Relaxed crystal structures

TiMn3RuP4 (P21/m), relaxed in r2SCAN+rVV10:
{"group": "P2_1/m", "cell": {"a": 3.896, "b": 3.865, "c": 14.786, "beta": 91.44}, "sites": [["Ti", "2e", 0.1797, 0.25, 0.1685], ["Mn", "2e", 0.7325, 0.25, 0.3098], ["Mn", "2e", 0.7377, 0.25, 0.9992], ["Mn", "2e", 0.765, 0.25, 0.6902], ["Ru", "2e", 0.7502, 0.25, 0.5003], ["P", "2e", 0.2309, 0.25, 0.9177], ["P", "2e", 0.2375, 0.25, 0.3831], ["P", "2e", 0.2592, 0.25, 0.5971], ["P", "2e", 0.2771, 0.25, 0.7717]]}

TiMn3RuP4 (P21/m), relaxed in r2SCAN+rVV10:
{"group": "P2_1/m", "cell": {"a": 5.722, "b": 3.509, "c": 12.327, "beta": 87.29}, "sites": [["Mn", "2e", 0.8495, 0.25, 0.0366], ["P", "2e", 0.2471, 0.25, 0.0731], ["P", "2e", 0.7627, 0.25, 0.2264], ["Mn", "2e", 0.0257, 0.25, 0.3714], ["Ru", "2e", 0.5075, 0.25, 0.4031], ["P", "2e", 0.2213, 0.25, 0.5416], ["P", "2e", 0.6728, 0.25, 0.6929], ["Mn", "2e", 0.9642, 0.25, 0.819], ["Ti", "2e", 0.4674, 0.25, 0.8856]]}

TiMn3RuP4 (C2/m), relaxed in r2SCAN+rVV10:
{"group": "C2/m", "cell": {"a": 13.078, "b": 3.477, "c": 13.055, "beta": 120.05}, "sites": [["Mn", "4i", 0.8513, 0, 0.0959], ["Mn", "4i", 0.7748, 0, 0.8222], ["Mn", "4i", 0.7283, 0, 0.3735], ["Ti", "4i", 0.4844, 0, 0.2951], ["Ru", "2a", 0, 0, 0], ["Ru", "2c", 0, 0, 0.5], ["P", "4i", 0.8525, 0, 0.2913], ["P", "4i", 0.3607, 0, 0.9752], ["P", "4i", 0.9309, 0, 0.7812], ["P", "4i", 0.3677, 0, 0.5044]]}

TiMn3RuP4 (C2/m), relaxed in r2SCAN+rVV10:
{"group": "C2/m", "cell": {"a": 13.013, "b": 3.457, "c": 12.837, "beta": 120.71}, "sites": [["Mn", "4i", 0.8442, 0, 0.0886], ["Mn", "4i", 0.768, 0, 0.826], ["Ti", "4i", 0.7323, 0, 0.3743], ["Mn", "4i", 0.4844, 0, 0.2791], ["Ru", "2a", 0, 0, 0], ["Ru", "2c", 0, 0, 0.5], ["P", "4i", 0.8607, 0, 0.2869], ["P", "4i", 0.3632, 0, 0.9779], ["P", "4i", 0.9198, 0, 0.779], ["P", "4i", 0.3757, 0, 0.512]]}

TiMn3RuP4 (P21/m), relaxed in r2SCAN+rVV10:
{"group": "P2_1/m", "cell": {"a": 8.683, "b": 3.362, "c": 8.423, "beta": 99.48}, "sites": [["P", "2e", 0.4122, 0.25, 0.8161], ["P", "2e", 0.1946, 0.25, 0.0922], ["P", "2e", 0.6357, 0.25, 0.5356], ["P", "2e", 0.064, 0.25, 0.7], ["Mn", "2e", 0.6392, 0.25, 0.9937], ["Mn", "2e", 0.9334, 0.25, 0.0976], ["Mn", "2e", 0.7482, 0.25, 0.3144], ["Ti", "2e", 0.1326, 0.25, 0.4125], ["Ru", "2e", 0.4203, 0.25, 0.2932]]}

TiMn3RuP4 (Cmcm), relaxed in r2SCAN+rVV10:
{"group": "Cmcm", "cell": {"a": 3.302, "b": 21.576, "c": 6.82}, "sites": [["Ti", "4a", 0, 0, 0], ["Ru", "4c", 0, 0.3906, 0.25], ["Mn", "4c", 0, 0.5994, 0.25], ["Mn", "8f", 0, 0.7033, 0.0519], ["P", "8f", 0, 0.1282, 0.0068], ["P", "4c", 0, 0.2523, 0.25], ["P", "4c", 0, 0.4949, 0.25]]}

TiMn3RuP4 (Cmcm), relaxed in r2SCAN+rVV10:
{"group": "Cmcm", "cell": {"a": 3.351, "b": 21.321, "c": 6.976}, "sites": [["Ru", "4a", 0, 0, 0], ["Ti", "4c", 0, 0.3846, 0.25], ["Mn", "4c", 0, 0.5953, 0.25], ["Mn", "8f", 0, 0.7025, 0.0593], ["P", "8f", 0, 0.123, 0.0165], ["P", "4c", 0, 0.2559, 0.25], ["P", "4c", 0, 0.4937, 0.25]]}

TiMn3RuP4 (P21/m), relaxed in r2SCAN+rVV10:
{"group": "P2_1/m", "cell": {"a": 8.8, "b": 3.438, "c": 8.494, "beta": 100.06}, "sites": [["P", "2e", 0.4106, 0.25, 0.8151], ["P", "2e", 0.197, 0.25, 0.0993], ["P", "2e", 0.6655, 0.25, 0.5513], ["P", "2e", 0.0674, 0.25, 0.7049], ["Mn", "2e", 0.6386, 0.25, 0.9859], ["Mn", "2e", 0.9328, 0.25, 0.0899], ["Ru", "2e", 0.7536, 0.25, 0.3114], ["Ti", "2e", 0.1233, 0.25, 0.4066], ["Mn", "2e", 0.4322, 0.25, 0.3012]]}

TiMn3RuP4 (C2/m), relaxed in r2SCAN+rVV10:
{"group": "C2/m", "cell": {"a": 17.873, "b": 3.437, "c": 8.318, "beta": 94.57}, "sites": [["P", "4i", 0.6421, 0, 0.4658], ["P", "4i", 0.7774, 0, 0.1955], ["P", "4i", 0.0341, 0, 0.7135], ["P", "4i", 0.5986, 0, 0.0856], ["Mn", "4i", 0.7558, 0, 0.6231], ["Mn", "4i", 0.8086, 0, 0.934], ["Ru", "4i", 0.905, 0, 0.7042], ["Mn", "4i", 0.3784, 0, 0.2107], ["Ti", "2a", 0, 0, 0], ["Ti", "2d", 0, 0.5, 0.5]]}

TiMn3RuP4 (C2/m), relaxed in r2SCAN+rVV10:
{"group": "C2/m", "cell": {"a": 12.956, "b": 3.457, "c": 11.642, "beta": 108.72}, "sites": [["P", "4i", 0.1419, 0, 0.1765], ["P", "4i", 0.1231, 0, 0.8841], ["P", "4i", 0.5385, 0, 0.3746], ["P", "4i", 0.8073, 0, 0.3968], ["Ti", "4i", 0.3373, 0, 0.2578], ["Ru", "4i", 0.1765, 0, 0.3952], ["Mn", "2a", 0, 0, 0], ["Mn", "2c", 0, 0, 0.5], ["Mn", "4i", 0.6789, 0, 0.0465], ["Mn", "4i", 0.5155, 0, 0.1715]]}

TiMn3RuP4 (P21/m), relaxed in r2SCAN+rVV10:
{"group": "P2_1/m", "cell": {"a": 8.788, "b": 3.357, "c": 8.667, "beta": 102.39}, "sites": [["P", "2e", 0.4035, 0.25, 0.808], ["P", "2e", 0.1996, 0.25, 0.0814], ["P", "2e", 0.6781, 0.25, 0.5518], ["P", "2e", 0.0552, 0.25, 0.7159], ["Mn", "2e", 0.6342, 0.25, 1.0012], ["Mn", "2e", 0.9437, 0.25, 0.0929], ["Ru", "2e", 0.7669, 0.25, 0.3189], ["Mn", "2e", 0.121, 0.25, 0.4098], ["Ti", "2e", 0.437, 0.25, 0.3018]]}

TiMn3RuP4 (P21/m), relaxed in r2SCAN+rVV10:
{"group": "P2_1/m", "cell": {"a": 5.813, "b": 3.609, "c": 12.459, "beta": 88.54}, "sites": [["Ru", "2e", 0.836, 0.25, 0.0372], ["P", "2e", 0.2471, 0.25, 0.0623], ["P", "2e", 0.7533, 0.25, 0.2234], ["Mn", "2e", 0.0108, 0.25, 0.3782], ["Mn", "2e", 0.5052, 0.25, 0.3823], ["P", "2e", 0.2479, 0.25, 0.5405], ["P", "2e", 0.7222, 0.25, 0.6907], ["Mn", "2e", 0.9858, 0.25, 0.821], ["Ti", "2e", 0.4861, 0.25, 0.8638]]}

TiMn3RuP4 (Pmc21), relaxed in r2SCAN+rVV10:
{"group": "Pmc2_1", "cell": {"a": 3.563, "b": 49.351, "c": 5.935}, "sites": [["Mn", "2a", 0, 0.012, 0.4882], ["Ru", "2a", 0, 0.0468, 0.8524], ["P", "2a", 0, 0.0555, 0.2359], ["Ru", "2b", 0.5, 0.0264, 0.171], ["P", "2b", 0.5, 0.0179, 0.7865], ["Mn", "2b", 0.5, 0.0617, 0.5365], ["Mn", "2b", 0.5, 0.0845, 0.0362], ["Ru", "2a", 0, 0.0995, 0.3505], ["P", "2a", 0, 0.0914, 0.7424], ["Ru", "2b", 0.5, 0.119, 0.6692], ["P", "2b", 0.5, 0.127, 0.2733], ["Ti", "2a", 0, 0.1434, 0.9929], ["Mn", "2a", 0, 0.1554, 0.4892], ["P", "2b", 0.5, 0.1657, 0.7482], ["P", "2a", 0, 0.1873, 0.2147], ["Mn", "2b", 0.5, 0.2055, 0.9852], ["Mn", "2b", 0.5, 0.2058, 0.4814], ["P", "2a", 0, 0.2242, 0.7454], ["P", "2b", 0.5, 0.2448, 0.2181], ["Mn", "2a", 0, 0.2652, 0.9781], ["Mn", "2a", 0, 0.2619, 0.48], ["P", "2b", 0.5, 0.2824, 0.7296], ["P", "2a", 0, 0.3027, 0.24], ["Mn", "2b", 0.5, 0.3206, 0.9896], ["Mn", "2b", 0.5, 0.3225, 0.4904], ["P", "2a", 0, 0.3409, 0.744], ["P", "2b", 0.5, 0.3604, 0.2352], ["Mn", "2a", 0, 0.3801, 0.9892], ["Mn", "2a", 0, 0.3795, 0.4876], ["P", "2b", 0.5, 0.3982, 0.737], ["P", "2a", 0, 0.4194, 0.2386], ["Ti", "2b", 0.5, 0.4389, 0.9873], ["Ti", "2b", 0.5, 0.439, 0.4883], ["P", "2a", 0, 0.4592, 0.7381], ["P", "2b", 0.5, 0.4799, 0.2378], ["Ti", "2a", 0, 0.5, 0.9879]]}

TiMn3RuP4 (C2/m), relaxed in r2SCAN+rVV10:
{"group": "C2/m", "cell": {"a": 17.448, "b": 3.373, "c": 8.427, "beta": 94.18}, "sites": [["P", "4i", 0.6492, 0, 0.4639], ["P", "4i", 0.7704, 0, 0.1999], ["P", "4i", 0.0346, 0, 0.7112], ["P", "4i", 0.5991, 0, 0.0905], ["Mn", "4i", 0.7608, 0, 0.6274], ["Ru", "4i", 0.8141, 0, 0.949], ["Mn", "4i", 0.9053, 0, 0.7044], ["Mn", "4i", 0.376, 0, 0.2077], ["Ti", "2a", 0, 0, 0], ["Ti", "2d", 0, 0.5, 0.5]]}

TiMn3RuP4 (C2/m), relaxed in r2SCAN+rVV10:
{"group": "C2/m", "cell": {"a": 17.119, "b": 3.379, "c": 8.378, "beta": 93.37}, "sites": [["P", "4i", 0.6501, 0, 0.4553], ["P", "4i", 0.7797, 0, 0.2059], ["P", "4i", 0.0357, 0, 0.7136], ["P", "4i", 0.6001, 0, 0.0929], ["Mn", "4i", 0.7579, 0, 0.6274], ["Mn", "4i", 0.8017, 0, 0.9354], ["Mn", "4i", 0.9035, 0, 0.709], ["Ru", "4i", 0.3807, 0, 0.185], ["Ti", "2a", 0, 0, 0], ["Ti", "2d", 0, 0.5, 0.5]]}

TiMn3RuP4 (Pnma), relaxed in r2SCAN+rVV10:
{"group": "Pnma", "cell": {"a": 11.956, "b": 3.331, "c": 12.918}, "sites": [["P", "4c", 0.7759, 0.25, 0.7361], ["P", "4c", 0.757, 0.25, 0.9823], ["P", "4c", 0.0055, 0.25, 0.8705], ["P", "4c", 0.9752, 0.25, 0.3838], ["Mn", "4c", 0.8438, 0.25, 0.154], ["Ti", "4c", 0.8824, 0.25, 0.5626], ["Mn", "4c", 0.9201, 0.75, 0.7622], ["Mn", "4c", 0.9036, 0.75, 0.9723], ["Ru", "4c", 0.7163, 0.75, 0.8583]]}

TiMn3RuP4 (C2/m), relaxed in r2SCAN+rVV10:
{"group": "C2/m", "cell": {"a": 18.106, "b": 3.355, "c": 8.283, "beta": 94.9}, "sites": [["P", "4i", 0.6489, 0, 0.4635], ["P", "4i", 0.773, 0, 0.2049], ["P", "4i", 0.0319, 0, 0.7088], ["P", "4i", 0.6019, 0, 0.0811], ["Mn", "4i", 0.7577, 0, 0.6224], ["Mn", "4i", 0.803, 0, 0.9377], ["Ru", "4i", 0.9053, 0, 0.7173], ["Ti", "4i", 0.3739, 0, 0.2098], ["Mn", "2a", 0, 0, 0], ["Mn", "2d", 0, 0.5, 0.5]]}

TiMn3RuP4 (P-1), relaxed in r2SCAN+rVV10:
{"group": "P-1", "cell": {"a": 5.255, "b": 6.783, "c": 13.072, "alpha": 87.54, "beta": 89.92, "gamma": 90.15}, "sites": [["Ti", "2i", 0.2365, 0.3707, 0.0354], ["Ti", "2i", 0.2604, 0.8729, 0.0372], ["Mn", "2i", -0.0028, 0.5881, 0.5992], ["Mn", "2i", 0, 0.8352, 0.381], ["Mn", "2i", 0.0083, 0.0802, 0.1707], ["Mn", "2i", 0.0084, 0.3479, 0.8105], ["Mn", "2i", 0.4909, 0.0849, 0.5963], ["Mn", "2i", 0.4927, 0.3358, 0.3825], ["Ru", "2i", 0.4926, 0.8466, 0.8139], ["Ru", "2i", 0.498, 0.587, 0.166], ["P", "2i", 0.1864, 0.8671, 0.6751], ["P", "2i", 0.1877, 0.1133, 0.4603], ["P", "2i", 0.1898, 0.3607, 0.2432], ["P", "2i", 0.2057, 0.6305, 0.9], ["P", "2i", 0.2709, 0.1266, 0.8993], ["P", "2i", 0.3059, 0.8606, 0.2448], ["P", "2i", 0.308, 0.6175, 0.4599], ["P", "2i", 0.307, 0.3687, 0.6726]]}
